Relaxed crystal structures

BaSrV4N8 (P-31m), relaxed in r2SCAN:
{"group": "P-31m", "cell": {"a": 5.441, "c": 8.06}, "sites": [["Ba", "1a", 0, 0, 0], ["Sr", "1b", 0, 0, 0.5], ["V", "4h", "1/3", "2/3", 0.2211], ["N", "2c", "1/3", "2/3", 0], ["N", "6k", 0.3668, 0, 0.2833]]}
